Relaxed point defects in CaZnPb (P63mc)

Each is one defect in a periodic cell, named by the atoms that it adds and removes. Nearby atoms may have rearranged, and its site needn't be the most stable one. Unless it was free, the lattice is the bulk crystal's, which may come from another functional.

One Ca vacancy (Ca15Pb16Zn16), relaxed in r2SCAN:
47
Lattice="4.726 8.1857 0 4.726 -8.1857 0 0 0 -15.3806" pbc="T T T"
Ca 2.382 -4.082 -15.365
Ca 7.07 -4.082 -15.365
Ca 4.726 -0.022 -15.365
Zn 4.726 -5.581 -14.046
Zn 2.256 -1.302 -14.046
Zn 7.196 -1.302 -14.046
Zn 4.726 2.729 -13.9
Pb 4.726 -2.729 -13.274
Pb 2.361 1.363 -13.242
Pb 7.091 1.363 -13.242
Pb 4.726 5.46 -13.242
Ca 2.371 -4.088 -11.57
Ca 7.081 -4.088 -11.57
Ca 0 0 -11.632
Ca 4.726 -0.01 -11.57
Zn 4.726 -2.729 -10.154
Zn 2.364 1.365 -10.168
Zn 7.088 1.365 -10.168
Zn 4.726 5.456 -10.168
Pb 4.726 -5.462 -9.388
Pb 2.359 -1.362 -9.388
Pb 7.093 -1.362 -9.388
Pb 4.726 2.729 -9.375
Ca 2.363 -4.093 -7.694
Ca 0 0 -7.693
Ca 4.726 0.001 -7.694
Ca 2.363 4.093 -7.694
Zn 4.726 -5.459 -6.258
Zn 2.362 -1.363 -6.258
Zn 7.09 -1.363 -6.258
Zn 4.726 2.729 -6.26
Pb 4.726 -2.729 -5.521
Pb 2.366 1.366 -5.498
Pb 7.086 1.366 -5.498
Pb 4.726 5.454 -5.498
Ca 2.398 -4.073 -3.793
Ca 7.054 -4.073 -3.793
Ca 0 0 -3.75
Ca 4.726 -0.04 -3.793
Zn 2.368 1.367 -2.368
Zn 7.084 1.367 -2.368
Zn 4.726 5.451 -2.368
Zn 4.726 -2.729 -2.253
Pb 4.726 2.729 -1.651
Pb 4.726 -5.544 -1.592
Pb 2.288 -1.321 -1.592
Pb 7.164 -1.321 -1.592

One Zn vacancy (Ca16Pb16Zn15), relaxed in r2SCAN:
47
Lattice="4.726 8.1857 0 4.726 -8.1857 0 0 0 -15.3806" pbc="T T T"
Ca 4.726 -7.998 -15.285
Ca 2.526 -4.187 -15.285
Ca 6.926 -4.187 -15.285
Ca 4.726 0 -15.336
Zn 2.406 -1.339 -13.864
Zn 7.046 -1.339 -13.864
Zn 4.726 2.679 -13.864
Pb 4.726 -2.809 -13.219
Pb 2.293 1.405 -13.219
Pb 7.159 1.405 -13.219
Pb 4.726 5.457 -13.247
Ca 4.726 0 -11.594
Ca 2.374 4.099 -11.536
Ca 7.078 4.099 -11.536
Ca 4.726 8.173 -11.536
Zn 4.726 -2.72 -10.168
Zn 2.37 1.36 -10.168
Zn 7.082 1.36 -10.168
Zn 4.726 5.457 -10.128
Pb 4.726 -5.457 -9.379
Pb 2.364 -1.363 -9.372
Pb 7.088 -1.363 -9.372
Pb 4.726 2.727 -9.372
Ca 4.726 -8.178 -7.694
Ca 2.369 -4.097 -7.694
Ca 7.083 -4.097 -7.694
Ca 4.726 0 -7.707
Zn 4.726 -5.457 -6.258
Zn 2.365 -1.363 -6.289
Zn 7.087 -1.363 -6.289
Zn 4.726 2.726 -6.289
Pb 4.726 -2.717 -5.529
Pb 2.373 1.358 -5.529
Pb 7.079 1.358 -5.529
Pb 4.726 5.457 -5.524
Ca 4.726 0 -3.823
Ca 2.366 4.094 -3.832
Ca 7.086 4.094 -3.832
Ca 4.726 8.183 -3.832
Zn 4.726 -2.72 -2.397
Zn 2.371 1.36 -2.397
Zn 7.081 1.36 -2.397
Zn 4.726 5.457 -2.374
Pb 4.726 -5.457 -1.807
Pb 2.341 -1.377 -1.612
Pb 7.111 -1.377 -1.612
Pb 4.726 2.753 -1.612

One Pb vacancy (Ca16Pb15Zn16), relaxed in r2SCAN:
47
Lattice="4.726 8.1857 0 4.726 -8.1857 0 0 0 -15.3806" pbc="T T T"
Ca 4.726 0 -15.37
Zn 4.726 -5.457 -13.975
Zn 2.363 -1.364 -13.927
Zn 7.089 -1.364 -13.927
Zn 4.726 2.728 -13.927
Pb 4.726 -2.735 -13.188
Pb 2.357 1.368 -13.188
Pb 7.095 1.368 -13.188
Pb 4.726 5.457 -13.197
Ca 4.726 -8.184 -11.51
Ca 2.365 -4.094 -11.51
Ca 7.087 -4.094 -11.51
Ca 4.726 0 -11.485
Zn 4.726 -2.902 -9.959
Zn 2.213 1.451 -9.959
Zn 7.239 1.451 -9.959
Zn 4.726 5.457 -10.004
Pb 2.372 -1.359 -9.372
Pb 7.08 -1.359 -9.372
Pb 4.726 2.718 -9.372
Ca 4.726 -7.945 -7.797
Ca 2.571 -4.213 -7.797
Ca 6.881 -4.213 -7.797
Ca 4.726 0 -7.69
Zn 2.305 -1.398 -6.384
Zn 7.147 -1.398 -6.384
Zn 4.726 2.796 -6.384
Zn 4.726 -5.457 -5.796
Pb 4.726 -2.698 -5.554
Pb 2.39 1.349 -5.554
Pb 7.062 1.349 -5.554
Pb 4.726 5.457 -5.572
Ca 2.39 4.109 -3.876
Ca 7.062 4.109 -3.876
Ca 4.726 8.154 -3.876
Ca 4.726 0 -3.843
Zn 4.726 5.457 -2.455
Zn 4.726 -2.736 -2.419
Zn 2.356 1.368 -2.419
Zn 7.096 1.368 -2.419
Pb 4.726 -5.457 -1.694
Pb 2.362 -1.365 -1.682
Pb 7.09 -1.365 -1.682
Pb 4.726 2.73 -1.682
Ca 4.726 -8.183 -0.001
Ca 2.365 -4.094 -0.001
Ca 7.087 -4.094 -0.001
